Relaxed crystal structures

MnF2·2H2O (C2/m), relaxed in r2SCAN+rVV10:
{"group": "C2/m", "cell": {"a": 6.368, "b": 7.838, "c": 3.23, "beta": 102.12}, "sites": [["Mn", "2a", 0, 0, 0], ["O", "4g", 0, 0.2704, 0], ["H", "8j", 0.1022, 0.3445, 0.1857], ["F", "4i", 0.2254, 0, 0.5824]]}

NH4MnF3 (P-43m), relaxed in r2SCAN+rVV10:
{"group": "P-43m", "cell": {"a": 4.202}, "sites": [["N", "1a", 0, 0, 0], ["H", "4e", 0.1402, 0.1402, 0.1402], ["Mn", "1b", 0.5, 0.5, 0.5], ["F", "3c", 0, 0.5, 0.5]]}

MnOF2·2H2O (C2/m), relaxed in r2SCAN+rVV10:
{"group": "C2/m", "cell": {"a": 6.944, "b": 7.304, "c": 3.535, "beta": 115.4}, "sites": [["Mn", "2a", 0, 0, 0], ["O", "2c", 0, 0, 0.5], ["O", "4g", 0, 0.2627, 0], ["H", "8j", 0.074, 0.3395, 0.8752], ["F", "4i", 0.2969, 0, 0.2461]]}

MnOF2·2H2O (C2/m), relaxed in r2SCAN+rVV10:
{"group": "C2/m", "cell": {"a": 7.081, "b": 7.331, "c": 3.524, "beta": 112.25}, "sites": [["Mn", "2a", 0, 0, 0], ["O", "2c", 0, 0, 0.5], ["O", "4i", 0.2989, 0, 0.2352], ["H", "8j", 0.3585, 0.106, 0.1477], ["F", "4g", 0, 0.2527, 0]]}

MnOF2·2H2O (C2/m), relaxed in r2SCAN+rVV10:
{"group": "C2/m", "cell": {"a": 8.941, "b": 3.593, "c": 6.11, "beta": 125.35}, "sites": [["Mn", "2a", 0, 0, 0], ["O", "2b", 0, 0.5, 0], ["O", "4i", 0.2568, 0, 0.2966], ["H", "8j", 0.321, 0.214, 0.2845], ["F", "4i", 0.0617, 0, 0.7577]]}

Mn(NH3)S (P21/m), relaxed in r2SCAN+rVV10:
{"group": "P2_1/m", "cell": {"a": 6.943, "b": 4.026, "c": 5.724, "beta": 81.97}, "sites": [["Mn", "2e", 0.1382, 0.25, 0.0562], ["S", "2e", 0.7963, 0.25, 0.1684], ["N", "2e", 0.3022, 0.25, 0.3436], ["H", "2e", 0.4485, 0.25, 0.2849], ["H", "4f", 0.2752, 0.0504, 0.4541]]}

Mn3S3·2H2O (C2), relaxed in r2SCAN+rVV10:
{"group": "C2", "cell": {"a": 24.106, "b": 3.66, "c": 3.605, "beta": 106.04}, "sites": [["Mn", "2a", 0, 0, 0], ["Mn", "4c", 0.1078, 0.5084, 0.6714], ["S", "2b", 0, 0.4987, 0.5], ["S", "4c", 0.1125, 0.996, 0.1988], ["O", "4c", 0.2081, 0.4191, 0.9601], ["H", "4c", 0.2664, 0.1292, 0.949], ["H", "4c", 0.1966, 0.3159, 1.1779]]}

Mn(NH3)Se (P21/m), relaxed in r2SCAN+rVV10:
{"group": "P2_1/m", "cell": {"a": 7.186, "b": 4.192, "c": 5.904, "beta": 82.7}, "sites": [["Mn", "2e", 0.1358, 0.25, 0.0566], ["Se", "2e", 0.7893, 0.25, 0.1754], ["N", "2e", 0.2949, 0.25, 0.3367], ["H", "2e", 0.4358, 0.25, 0.2817], ["H", "4f", 0.2694, 0.0578, 0.4429]]}

Mn(NH3)S (P-1), relaxed in r2SCAN+rVV10:
{"group": "P-1", "cell": {"a": 3.944, "b": 5.864, "c": 6.868, "alpha": 78.4, "beta": 74.58, "gamma": 89.84}, "sites": [["Mn", "2i", 0.1839, 0.0598, 0.1393], ["N", "2i", 0.1185, 0.3302, 0.3098], ["H", "2i", 0.1215, 0.5988, 0.6695], ["H", "2i", 0.148, 0.2675, 0.4543], ["H", "2i", 0.2962, 0.47, 0.2475], ["S", "2i", 0.3547, 0.1736, 0.7756]]}
